Relaxed structures from a DFT study of the reaction Zr-O-H* + Hf(NMe2)4 → Zr-O-Hf(NMe2)3* + HNMe2 (next cycle's ligand exchange; following O-H* + ZrCl4 → O-ZrCl3* + HCl and then O-ZrCl3* + H2O → O-ZrCl2(OH)* + HCl and then O-ZrCl2(OH)* + H2O → O-ZrCl(OH)2* + HCl and then O-ZrCl(OH)2* + H2O → O-Zr(OH)3* + HCl; the grafted Zr is bonded to one O and one OH of the surface) on α-cristobalite SiO2(101) with 4.9 single silanols per nm²

They can include metastable forms and reference structures, such as a clean host or a free molecule. Learned potentials proposed many of the starting structures, and made any amorphous part.

A slab (H18O67Si32Zr), relaxed in r2SCAN+rVV10 with the first 40 atoms held:
118
Lattice="12.8567 0 0 -2.0524 12.6918 0 0 0 32.5" pbc="T T F"
H 7.08 2.814 6
H 3.353 5.987 6
H -0.375 9.16 6
H 8.755 12.333 6
H 1.73 0.184 6.474
H 10.859 3.357 6.474
H 7.132 6.53 6.474
H 3.405 9.703 6.474
O 5.86 1.102 7.332
O 2.133 4.275 7.332
O 11.262 7.448 7.332
O 7.535 10.621 7.332
Si 6.589 2.542 7.355
Si 2.862 5.715 7.355
Si -0.866 8.888 7.355
Si 8.264 12.061 7.355
Si 2.254 0.295 7.843
O 9.267 0.518 7.774
Si 11.383 3.467 7.843
O 5.539 3.691 7.774
Si 7.656 6.64 7.843
O 1.812 6.864 7.774
Si 3.929 9.813 7.843
O 10.941 10.037 7.774
O 0 2.816 7.898
O 9.129 5.989 7.898
O 5.402 9.162 7.898
O 1.675 12.335 7.898
Si 5.232 0.017 8.345
O 2.383 1.84 8.29
Si 1.505 3.19 8.345
O 11.512 5.013 8.29
Si 10.634 6.363 8.345
O 7.785 8.186 8.29
Si 6.907 9.536 8.345
O 4.058 11.358 8.29
O 7.806 2.577 8.414
O 4.078 5.75 8.414
O 0.351 8.923 8.414
O 9.481 12.096 8.414
Si 9.108 1.721 8.848
Si 1.648 8.062 8.849
Si 10.78 11.238 8.849
O 10.407 2.678 8.864
Si 5.377 4.892 8.853
O 6.68 5.847 8.863
O 2.951 9.021 8.864
O -0.774 12.193 8.863
O 5.243 0.66 9.828
O 1.544 3.839 9.819
O 10.64 7.009 9.825
O 6.923 10.157 9.835
O 8.946 1.136 10.347
O 5.185 4.314 10.348
O 1.445 7.458 10.331
O 10.578 10.662 10.342
O 0.111 2.169 11.231
Si 4.585 0.426 11.279
Si 0.886 3.591 11.266
O 9.203 5.378 11.283
Si 9.998 6.788 11.288
O 5.472 8.526 11.311
Si 6.294 9.915 11.296
O 1.772 11.692 11.269
O -0.141 4.789 11.602
O 8.998 8.004 11.644
O 5.29 11.145 11.641
O 3.586 1.629 11.655
Si 9.461 1.383 11.863
Si 5.691 4.523 11.874
Si 1.954 7.658 11.854
Si -1.751 10.868 11.859
O -0.291 10.211 12.043
O 10.919 0.753 12.13
O 7.156 3.879 12.082
O 3.42 7.023 12.067
O 9.565 2.948 12.216
O 5.823 6.087 12.248
O 2.098 9.228 12.204
O -1.599 12.435 12.223
Si 1.245 10.595 12.349
O 5.782 0.447 12.382
Si 12.474 1.116 12.365
O 2.039 3.609 12.397
Si 8.685 4.297 12.376
O 11.182 6.787 12.387
Si 4.947 7.435 12.403
O 7.454 9.955 12.418
Si 5.078 12.332 12.702
O 8.398 0.617 12.829
Si 3.365 2.771 12.796
O 4.652 3.752 12.844
Si -0.366 5.913 12.75
O 0.912 6.903 12.834
Si 8.801 9.128 12.801
O 10.062 10.135 12.846
O -0.151 1.778 13.836
O 1.491 11.186 13.824
O 8.808 4.893 13.877
O 5.202 7.994 13.895
H 0.755 1.742 14.176
O 3.03 2.126 14.238
H 9.69 5.111 14.201
O -0.697 5.198 14.173
O 4.764 11.663 14.194
H -0.362 4.305 14.309
O 8.658 8.489 14.277
H 7.877 7.95 14.442
H 4.606 8.592 14.394
H 5.299 10.902 14.461
H 3.726 1.635 14.728
Zr 2.693 11.39 15.357
O 4.989 0.679 15.518
H 5.762 1.247 15.534
O 3.85 9.715 15.546
H 3.608 9.11 16.253
O 1.615 11.037 16.905
H 1.047 11.214 17.651

A slab (C8H42HfN4O67Si32Zr), relaxed in r2SCAN+rVV10 with the first 40 atoms held:
155
Lattice="12.8567 0 0 -2.0524 12.6918 0 0 0 32.5" pbc="T T F"
H 7.08 2.814 6
H 3.353 5.987 6
H -0.375 9.16 6
H 8.755 12.333 6
H 1.73 0.184 6.474
H 10.859 3.357 6.474
H 7.132 6.53 6.474
H 3.405 9.703 6.474
O 5.86 1.102 7.332
O 2.133 4.275 7.332
O 11.262 7.448 7.332
O 7.535 10.621 7.332
Si 6.589 2.542 7.355
Si 2.862 5.715 7.355
Si -0.866 8.888 7.355
Si 8.264 12.061 7.355
Si 2.254 0.295 7.843
O 9.267 0.518 7.774
Si 11.383 3.467 7.843
O 5.539 3.691 7.774
Si 7.656 6.64 7.843
O 1.812 6.864 7.774
Si 3.929 9.813 7.843
O 10.941 10.037 7.774
O 0 2.816 7.898
O 9.129 5.989 7.898
O 5.402 9.162 7.898
O 1.675 12.335 7.898
Si 5.232 0.017 8.345
O 2.383 1.84 8.29
Si 1.505 3.19 8.345
O 11.512 5.013 8.29
Si 10.634 6.363 8.345
O 7.785 8.186 8.29
Si 6.907 9.536 8.345
O 4.058 11.358 8.29
O 7.806 2.577 8.414
O 4.078 5.75 8.414
O 0.351 8.923 8.414
O 9.481 12.096 8.414
Si 1.646 8.064 8.843
Si 10.78 11.238 8.85
Si 9.107 1.72 8.852
O 10.408 2.676 8.864
Si 5.377 4.893 8.857
O 6.682 5.845 8.863
O 2.952 9.016 8.867
O -0.774 12.193 8.863
O 5.246 0.657 9.83
O 1.546 3.831 9.821
O 10.642 6.997 9.83
O 6.955 10.159 9.833
O 1.404 7.464 10.321
O 10.581 10.663 10.343
O 8.933 1.141 10.355
O 5.181 4.342 10.363
O 0.096 2.149 11.216
O 5.533 8.45 11.225
O 1.772 11.652 11.219
Si 4.585 0.388 11.276
Si 0.881 3.565 11.26
O 9.236 5.326 11.28
Si 10.01 6.75 11.292
Si 6.312 9.864 11.278
O -0.146 4.763 11.595
O 5.277 11.068 11.616
O 3.586 1.586 11.671
O 8.995 7.95 11.661
Si 1.929 7.643 11.835
Si 9.429 1.345 11.885
Si 5.668 4.527 11.899
Si 11.093 10.867 11.866
O 3.407 7.024 11.994
O 10.9 0.741 12.136
O 7.141 3.902 12.1
O -0.302 10.221 12.07
O 2.048 9.203 12.243
O -1.621 12.431 12.241
O 9.512 2.901 12.287
O 5.781 6.08 12.331
O 5.776 0.374 12.385
Si 12.454 1.113 12.365
O 2.032 3.575 12.392
Si 8.678 4.283 12.393
O 11.194 6.763 12.393
Si 4.923 7.45 12.359
O 7.449 9.897 12.426
Si 1.239 10.61 12.351
Si 5.061 12.239 12.695
O 8.383 0.525 12.825
Si 3.355 2.735 12.802
O 4.637 3.722 12.847
Si -0.361 5.877 12.752
O 0.926 6.86 12.834
Si 8.807 9.086 12.807
O 10.045 10.122 12.838
O -0.165 1.797 13.825
O 5.069 8.194 13.785
O 1.529 11.258 13.791
O 8.819 4.934 13.875
H 0.74 1.754 14.166
O 3.003 2.102 14.244
O -0.695 5.149 14.167
H 9.714 5.058 14.214
O 4.749 11.494 14.159
H -0.358 4.255 14.297
H 4.264 8.473 14.295
O 8.71 8.451 14.29
H 5.274 10.691 14.311
H 8.151 7.678 14.41
H 2.299 8.89 14.43
H 3.682 1.579 14.727
H 0.149 9.19 14.976
O 2.975 9.226 15.029
H -0.737 7.67 15.105
H 4.319 5.944 15.357
Zr 2.738 11.37 15.387
H 2.564 6.16 15.542
O 4.922 0.666 15.574
C -0.261 8.468 15.69
H 5.494 1.357 15.913
H 5.411 9.205 15.955
C 3.495 5.988 16.088
H -1.087 8.969 16.23
H 6.121 10.779 16.407
H 3.432 4.994 16.559
N 0.753 7.953 16.578
C 5.421 9.987 16.715
H 0.484 10.645 16.726
H -0.156 6.054 16.76
O 1.432 10.774 16.828
N 4.079 10.52 16.954
N 3.706 7.03 17.074
H 5.814 6.811 17.169
Hf 2.555 8.717 17.227
C 0.216 6.874 17.39
H 5.839 9.543 17.626
C 4.923 6.796 17.818
H 4.908 12.265 17.849
H 0.986 6.464 18.049
H -0.619 7.209 18.027
C 4.157 11.49 18.057
H 3.195 11.978 18.219
H 4.907 5.814 18.318
H 5.061 7.553 18.595
H 4.434 10.996 18.996
N 2.374 8.828 19.278
H 1.6 10.786 19.343
H 2.969 6.845 19.653
C 1.843 9.96 20.012
C 2.608 7.723 20.188
H 0.923 9.687 20.552
H 1.684 7.439 20.716
H 2.555 10.332 20.767
H 3.349 7.982 20.961

A slab (C8H42HfN4O67Si32Zr), relaxed in r2SCAN+rVV10 with the first 40 atoms held:
155
Lattice="12.8567 0 0 -2.0524 12.6918 0 0 0 32.5" pbc="T T F"
H 7.08 2.814 6
H 3.353 5.987 6
H -0.375 9.16 6
H 8.755 12.333 6
H 1.73 0.184 6.474
H 10.859 3.357 6.474
H 7.132 6.53 6.474
H 3.405 9.703 6.474
O 5.86 1.102 7.332
O 2.133 4.275 7.332
O 11.262 7.448 7.332
O 7.535 10.621 7.332
Si 6.589 2.542 7.355
Si 2.862 5.715 7.355
Si -0.866 8.888 7.355
Si 8.264 12.061 7.355
Si 2.254 0.295 7.843
O 9.267 0.518 7.774
Si 11.383 3.467 7.843
O 5.539 3.691 7.774
Si 7.656 6.64 7.843
O 1.812 6.864 7.774
Si 3.929 9.813 7.843
O 10.941 10.037 7.774
O 0 2.816 7.898
O 9.129 5.989 7.898
O 5.402 9.162 7.898
O 1.675 12.335 7.898
Si 5.232 0.017 8.345
O 2.383 1.84 8.29
Si 1.505 3.19 8.345
O 11.512 5.013 8.29
Si 10.634 6.363 8.345
O 7.785 8.186 8.29
Si 6.907 9.536 8.345
O 4.058 11.358 8.29
O 7.806 2.577 8.414
O 4.078 5.75 8.414
O 0.351 8.923 8.414
O 9.481 12.096 8.414
Si 1.646 8.064 8.843
Si 10.78 11.238 8.849
Si 9.106 1.719 8.854
O 10.407 2.675 8.864
Si 5.377 4.894 8.858
O 6.683 5.845 8.862
O 2.952 9.016 8.867
O -0.774 12.193 8.863
O 5.246 0.655 9.83
O 1.547 3.828 9.822
O 10.644 6.996 9.83
O 6.963 10.162 9.83
O 1.4 7.461 10.32
O 10.578 10.663 10.342
O 8.928 1.142 10.357
O 5.182 4.358 10.371
O 0.089 2.149 11.218
O 5.54 8.441 11.203
O 1.761 11.657 11.218
Si 4.585 0.387 11.277
Si 0.88 3.563 11.261
O 9.243 5.317 11.279
Si 10.01 6.745 11.29
Si 6.315 9.858 11.271
O -0.143 4.765 11.593
O 5.275 11.058 11.605
O 3.594 1.592 11.67
O 8.992 7.942 11.657
Si 1.924 7.646 11.833
Si 9.418 1.338 11.89
Si 5.661 4.544 11.91
Si 11.087 10.866 11.866
O 3.402 7.029 11.992
O 10.893 0.741 12.139
O 7.135 3.922 12.113
O -0.309 10.22 12.069
O 2.044 9.207 12.235
O -1.628 12.43 12.243
O 9.494 2.893 12.299
Si 1.233 10.611 12.349
O 5.776 0.362 12.385
Si 12.446 1.113 12.366
O 2.027 3.569 12.396
Si 8.676 4.285 12.398
O 5.768 6.095 12.358
O 11.194 6.763 12.392
Si 4.916 7.47 12.352
O 7.446 9.887 12.423
Si -0.362 5.877 12.75
Si 5.055 12.218 12.696
O 8.375 0.509 12.828
Si 3.355 2.736 12.805
O 0.922 6.865 12.838
Si 8.805 9.078 12.804
O 10.038 10.119 12.835
O 4.63 3.732 12.852
O 5.045 8.274 13.749
O -0.173 1.799 13.826
O 1.522 11.25 13.791
O 8.832 4.946 13.875
O 4.745 11.443 14.145
H 0.732 1.753 14.168
O 3.008 2.097 14.245
O -0.696 5.145 14.164
H 9.731 5.057 14.209
H 5.203 10.588 14.224
H -0.369 4.246 14.285
O 8.714 8.434 14.283
H 4.237 8.482 14.29
H 8.214 7.62 14.387
H 2.259 8.881 14.458
H 3.692 1.571 14.719
H -0.748 7.724 15.131
O 2.947 9.203 15.052
H -0.059 9.345 15.177
H 4.395 6.062 15.332
H 2.671 6.49 15.266
Zr 2.731 11.357 15.388
O 4.945 0.654 15.543
C -0.399 8.517 15.808
H 5.514 1.341 15.893
C 3.472 6.147 15.927
H 5.382 9.186 16.002
H 3.209 5.129 16.256
H -1.293 8.856 16.358
H 6.094 10.753 16.47
H 0.053 6.013 16.605
N 0.649 8.046 16.682
H 0.444 10.716 16.744
C 5.388 9.964 16.766
O 1.398 10.806 16.803
N 4.043 10.501 16.987
N 3.635 7.04 17.059
C 0.261 6.806 17.336
Hf 2.493 8.736 17.268
H 5.635 6.471 17.458
H 5.788 9.509 17.682
H 4.773 12.355 17.745
H 1.057 6.452 17.999
C 4.651 6.535 17.952
H -0.644 6.937 17.95
C 4.11 11.528 18.038
H 4.408 5.522 18.311
H 3.118 11.927 18.253
H 4.76 7.172 18.83
H 4.505 11.116 18.973
H 0.242 8.958 19.247
N 2.343 8.947 19.305
H 4.391 9.042 19.777
C 1.057 9.047 19.969
C 3.414 9.057 20.266
H 0.945 10.011 20.488
H 0.926 8.256 20.724
H 3.351 9.992 20.845
H 3.399 8.229 20.992

A slab (C8H42HfN4O67Si32Zr), relaxed in r2SCAN+rVV10 with the first 40 atoms held:
155
Lattice="12.8567 0 0 -2.0524 12.6918 0 0 0 32.5" pbc="T T F"
H 7.08 2.814 6
H 3.353 5.987 6
H -0.375 9.16 6
H 8.755 12.333 6
H 1.73 0.184 6.474
H 10.859 3.357 6.474
H 7.132 6.53 6.474
H 3.405 9.703 6.474
O 5.86 1.102 7.332
O 2.133 4.275 7.332
O 11.262 7.448 7.332
O 7.535 10.621 7.332
Si 6.589 2.542 7.355
Si 2.862 5.715 7.355
Si -0.866 8.888 7.355
Si 8.264 12.061 7.355
Si 2.254 0.295 7.843
O 9.267 0.518 7.774
Si 11.383 3.467 7.843
O 5.539 3.691 7.774
Si 7.656 6.64 7.843
O 1.812 6.864 7.774
Si 3.929 9.813 7.843
O 10.941 10.037 7.774
O 0 2.816 7.898
O 9.129 5.989 7.898
O 5.402 9.162 7.898
O 1.675 12.335 7.898
Si 5.232 0.017 8.345
O 2.383 1.84 8.29
Si 1.505 3.19 8.345
O 11.512 5.013 8.29
Si 10.634 6.363 8.345
O 7.785 8.186 8.29
Si 6.907 9.536 8.345
O 4.058 11.358 8.29
O 7.806 2.577 8.414
O 4.078 5.75 8.414
O 0.351 8.923 8.414
O 9.481 12.096 8.414
Si 1.645 8.064 8.843
Si 10.78 11.238 8.849
Si 9.106 1.719 8.854
O 10.407 2.675 8.864
Si 5.377 4.895 8.859
O 6.683 5.845 8.862
O 2.952 9.015 8.867
O -0.774 12.193 8.863
O 5.246 0.654 9.831
O 1.546 3.828 9.822
O 10.643 6.996 9.83
O 6.964 10.162 9.83
O 1.398 7.461 10.319
O 10.577 10.663 10.342
O 8.927 1.143 10.358
O 5.183 4.362 10.372
O 0.088 2.148 11.216
O 5.539 8.44 11.2
O 1.759 11.657 11.218
Si 4.584 0.386 11.277
Si 0.879 3.562 11.26
O 9.244 5.315 11.277
Si 10.009 6.744 11.289
Si 6.314 9.858 11.27
O -0.145 4.764 11.591
O 5.273 11.056 11.603
O 3.594 1.592 11.67
O 8.989 7.939 11.658
Si 1.921 7.645 11.832
Si 9.414 1.337 11.892
Si 5.659 4.548 11.913
Si 11.085 10.866 11.866
O 3.4 7.028 11.991
O 10.891 0.743 12.14
O 7.133 3.927 12.118
O -0.311 10.22 12.07
O 2.042 9.206 12.234
O -1.632 12.43 12.245
O 9.489 2.892 12.303
Si 1.231 10.61 12.348
O 5.775 0.36 12.385
Si 12.445 1.113 12.366
O 2.025 3.568 12.395
Si 8.676 4.286 12.4
O 5.764 6.098 12.364
O 11.193 6.763 12.391
Si 4.912 7.473 12.351
O 7.444 9.885 12.424
Si -0.363 5.876 12.748
Si 5.053 12.214 12.696
O 8.373 0.505 12.828
Si 3.354 2.736 12.805
O 0.921 6.862 12.838
Si 8.803 9.076 12.805
O 10.036 10.117 12.835
O 4.627 3.734 12.852
O 5.036 8.288 13.743
O -0.174 1.802 13.825
O 1.523 11.249 13.79
O 8.836 4.952 13.875
O 4.742 11.434 14.143
H 0.732 1.757 14.166
O 3.006 2.096 14.244
O -0.701 5.141 14.16
H 9.736 5.058 14.207
H 5.188 10.571 14.21
H -0.376 4.24 14.279
O 8.711 8.434 14.285
H 4.229 8.483 14.29
H 8.219 7.615 14.389
H 2.248 8.88 14.468
H 3.692 1.571 14.718
H -0.752 7.751 15.107
O 2.936 9.199 15.064
H 2.746 6.546 15.22
H -0.09 9.38 15.197
H 4.445 6.065 15.413
Zr 2.728 11.359 15.388
O 4.941 0.658 15.534
C -0.429 8.535 15.806
H 5.504 1.341 15.9
C 3.48 6.169 15.936
H 5.363 9.172 16.027
H 3.161 5.154 16.223
H -1.339 8.85 16.345
H 6.081 10.74 16.482
H 0.028 6.029 16.574
N 0.608 8.065 16.693
H 0.429 10.738 16.733
C 5.37 9.957 16.784
O 1.383 10.819 16.796
N 4.026 10.503 16.994
N 3.579 7.035 17.095
C 0.218 6.811 17.321
Hf 2.457 8.749 17.277
H 5.505 6.365 17.668
H 5.764 9.509 17.705
H 4.757 12.367 17.728
H -0.7 6.928 17.919
H 1.003 6.454 17.994
C 4.093 11.544 18.031
C 4.482 6.464 18.067
H 3.1 11.948 18.238
H 4.161 5.455 18.374
H 4.533 7.076 18.968
H 4.484 11.146 18.972
H 0.205 8.879 19.285
N 2.305 8.953 19.314
H 4.356 9.095 19.762
C 1.025 9.006 19.994
C 3.383 9.1 20.262
H 0.881 9.97 20.508
H 0.938 8.217 20.757
H 3.308 10.041 20.829
H 3.392 8.282 21

A slab (C8H42HfN4O67Si32Zr), relaxed in r2SCAN+rVV10 with the first 40 atoms held:
155
Lattice="12.8567 0 0 -2.0524 12.6918 0 0 0 32.5" pbc="T T F"
H 7.08 2.814 6
H 3.353 5.987 6
H -0.375 9.16 6
H 8.755 12.333 6
H 1.73 0.184 6.474
H 10.859 3.357 6.474
H 7.132 6.53 6.474
H 3.405 9.703 6.474
O 5.86 1.102 7.332
O 2.133 4.275 7.332
O 11.262 7.448 7.332
O 7.535 10.621 7.332
Si 6.589 2.542 7.355
Si 2.862 5.715 7.355
Si -0.866 8.888 7.355
Si 8.264 12.061 7.355
Si 2.254 0.294 7.843
O 9.266 0.518 7.774
Si 11.383 3.467 7.843
O 5.539 3.691 7.774
Si 7.656 6.64 7.843
O 1.812 6.864 7.774
Si 3.929 9.813 7.843
O 10.942 10.037 7.774
O 0 2.816 7.898
O 9.129 5.989 7.898
O 5.402 9.162 7.898
O 1.675 12.335 7.898
Si 5.232 0.017 8.345
O 2.383 1.84 8.29
Si 1.505 3.19 8.345
O 11.512 5.013 8.29
Si 10.634 6.363 8.345
O 7.785 8.186 8.29
Si 6.907 9.536 8.345
O 4.058 11.358 8.29
O 7.806 2.577 8.414
O 4.078 5.75 8.414
O 0.351 8.923 8.414
O 9.48 12.096 8.414
Si 1.649 8.067 8.849
Si 9.105 1.717 8.857
O 10.407 2.674 8.865
Si 5.377 4.893 8.851
O 6.682 5.845 8.865
O 2.955 9.017 8.866
Si 10.779 11.238 8.85
O -0.774 12.193 8.864
O 5.236 0.676 9.819
O 1.544 3.826 9.824
O 10.641 6.984 9.837
O 6.96 10.174 9.822
O 5.169 4.326 10.347
O 1.435 7.501 10.347
O 10.579 10.66 10.344
O 8.927 1.139 10.361
O 0.103 2.131 11.22
O 5.571 8.443 11.217
O 1.836 11.617 11.2
Si 4.601 0.378 11.271
Si 0.889 3.546 11.265
O 9.273 5.304 11.319
Si 10.031 6.737 11.31
Si 6.33 9.87 11.268
O -0.136 4.743 11.613
O 5.27 11.049 11.609
O 3.568 1.54 11.693
O 9.01 7.929 11.685
Si 9.424 1.315 11.896
Si 5.679 4.494 11.873
Si 1.966 7.654 11.864
Si -1.737 10.85 11.859
O 3.447 7.041 12.022
O -0.266 10.217 12.023
O 10.903 0.715 12.124
O 7.152 3.864 12.05
O 5.816 0.413 12.348
O 9.513 2.869 12.315
O 5.794 6.042 12.321
O 2.078 9.203 12.332
O -1.613 12.413 12.25
Si 12.453 1.091 12.362
O 2.044 3.553 12.393
Si 8.676 4.251 12.4
O 11.228 6.76 12.4
Si 4.983 7.443 12.357
O 7.489 9.925 12.389
Si 1.263 10.622 12.359
Si 5.05 12.211 12.701
O 8.389 0.484 12.842
Si 3.363 2.709 12.808
O 4.659 3.681 12.827
Si -0.331 5.868 12.761
O 0.962 6.843 12.842
Si 8.821 9.094 12.804
O 10.096 10.082 12.842
O -0.181 1.782 13.825
O 5.183 8.22 13.755
O 1.5 11.33 13.767
O 8.741 4.881 13.896
H 4.882 10.496 14.108
O 4.675 11.447 14.127
H 0.715 1.718 14.187
H 9.61 5.112 14.242
O -0.636 5.153 14.191
O 3.036 2.129 14.276
H -0.387 4.225 14.274
O 8.66 8.489 14.297
H 2.697 9.071 14.28
H 7.881 7.941 14.442
H 4.883 7.798 14.664
H 3.752 1.669 14.773
H 4.489 5.394 14.771
O 2.963 9.447 15.128
H 5.864 1.302 15.253
H 2.93 6.06 15.282
O 5.094 0.782 15.486
H 6.527 6.336 15.522
Zr 2.567 11.52 15.468
C 3.951 5.851 15.611
H 0.514 9.004 15.606
H -0.116 7.351 15.668
N 4.621 7.085 16.047
H 5.538 9.842 16.046
C 0.288 8.173 16.274
H 3.906 5.103 16.413
C 6.011 6.792 16.381
H 6.55 7.704 16.653
H 5.854 11.448 16.682
O 1.074 11.478 16.71
H 0.182 11.136 16.767
C 5.346 10.502 16.902
N 1.468 7.747 17.001
H -0.515 8.489 16.959
Hf 3.354 8.483 17.009
H 0.862 5.727 17.111
N 3.906 10.674 17.134
H 6.097 6.085 17.216
C 1.183 6.546 17.77
H 5.834 10.065 17.786
H 2.067 6.215 18.321
H 4.107 12.432 18.314
C 3.718 11.409 18.392
H 0.377 6.716 18.5
H 2.657 11.467 18.634
H 5.849 7.771 18.878
N 3.79 8.199 19.005
H 4.239 10.908 19.216
C 5.073 7.945 19.624
H 1.815 8.656 19.577
C 2.786 8.435 20.027
H 5.037 7.057 20.274
H 5.399 8.787 20.257
H 2.663 7.556 20.678
H 3.056 9.281 20.677

A slab (H18O67Si32Zr), relaxed in r2SCAN+rVV10 with the first 40 atoms held:
118
Lattice="12.8567 0 0 -2.0524 12.6918 0 0 0 32.5" pbc="T T F"
H 7.08 2.814 6
H 3.353 5.987 6
H -0.375 9.16 6
H 8.755 12.333 6
H 1.73 0.184 6.474
H 10.859 3.357 6.474
H 7.132 6.53 6.474
H 3.405 9.703 6.474
O 5.86 1.102 7.332
O 2.133 4.275 7.332
O 11.262 7.448 7.332
O 7.535 10.621 7.332
Si 6.589 2.542 7.355
Si 2.862 5.715 7.355
Si -0.866 8.888 7.355
Si 8.264 12.061 7.355
Si 2.254 0.295 7.843
O 9.267 0.518 7.774
Si 11.383 3.467 7.843
O 5.539 3.691 7.774
Si 7.656 6.64 7.843
O 1.812 6.864 7.774
Si 3.929 9.813 7.843
O 10.941 10.037 7.774
O 0 2.816 7.898
O 9.129 5.989 7.898
O 5.402 9.162 7.898
O 1.675 12.335 7.898
Si 5.232 0.017 8.345
O 2.383 1.84 8.29
Si 1.505 3.19 8.345
O 11.512 5.013 8.29
Si 10.634 6.363 8.345
O 7.785 8.186 8.29
Si 6.907 9.536 8.345
O 4.058 11.358 8.29
O 7.806 2.577 8.414
O 4.078 5.75 8.414
O 0.351 8.923 8.414
O 9.481 12.096 8.414
Si 9.108 1.721 8.848
Si 1.648 8.062 8.849
Si 10.78 11.238 8.849
O 10.408 2.678 8.864
Si 5.377 4.892 8.853
O 6.68 5.847 8.863
O 2.951 9.021 8.865
O -0.774 12.192 8.864
O 5.243 0.659 9.828
O 1.544 3.839 9.819
O 10.64 7.009 9.825
O 6.923 10.157 9.836
O 8.946 1.136 10.348
O 5.185 4.314 10.348
O 1.444 7.459 10.331
O 10.577 10.662 10.342
O 0.11 2.169 11.231
Si 4.585 0.425 11.28
Si 0.885 3.591 11.265
O 9.202 5.379 11.283
Si 9.998 6.788 11.287
O 5.471 8.527 11.312
Si 6.294 9.915 11.297
O 1.772 11.691 11.271
O -0.141 4.79 11.6
O 8.998 8.004 11.643
O 5.291 11.146 11.641
O 3.586 1.629 11.655
Si 9.462 1.384 11.864
Si 5.69 4.524 11.873
Si 1.953 7.658 11.854
Si -1.752 10.869 11.859
O -0.292 10.21 12.041
O 10.919 0.754 12.132
O 7.155 3.88 12.082
O 3.419 7.023 12.065
O 9.565 2.949 12.217
O 5.822 6.088 12.247
O 2.097 9.228 12.206
O -1.599 12.436 12.222
Si 1.244 10.595 12.35
O 5.782 0.447 12.383
Si 12.475 1.116 12.365
O 2.039 3.61 12.396
Si 8.685 4.298 12.376
O 11.182 6.788 12.387
Si 4.946 7.436 12.403
O 7.454 9.954 12.419
Si -0.367 5.912 12.749
Si 5.079 12.332 12.703
O 8.399 0.618 12.83
Si 3.365 2.772 12.795
O 4.651 3.754 12.844
O 0.912 6.902 12.834
Si 8.802 9.128 12.802
O 10.061 10.137 12.846
O -0.147 1.779 13.836
O 1.487 11.187 13.826
O 8.806 4.896 13.877
O 5.198 7.992 13.896
H 0.76 1.742 14.174
O 3.029 2.127 14.238
H 9.689 5.109 14.202
O -0.699 5.196 14.171
O 4.768 11.662 14.195
H -0.362 4.304 14.307
O 8.661 8.488 14.278
H 7.891 7.934 14.439
H 4.603 8.592 14.393
H 5.302 10.899 14.457
H 3.725 1.635 14.726
Zr 2.693 11.39 15.355
O 4.99 0.677 15.519
H 5.76 1.248 15.55
O 3.843 9.71 15.54
H 3.6 9.101 16.244
O 1.621 11.038 16.911
H 1.096 11.28 17.671
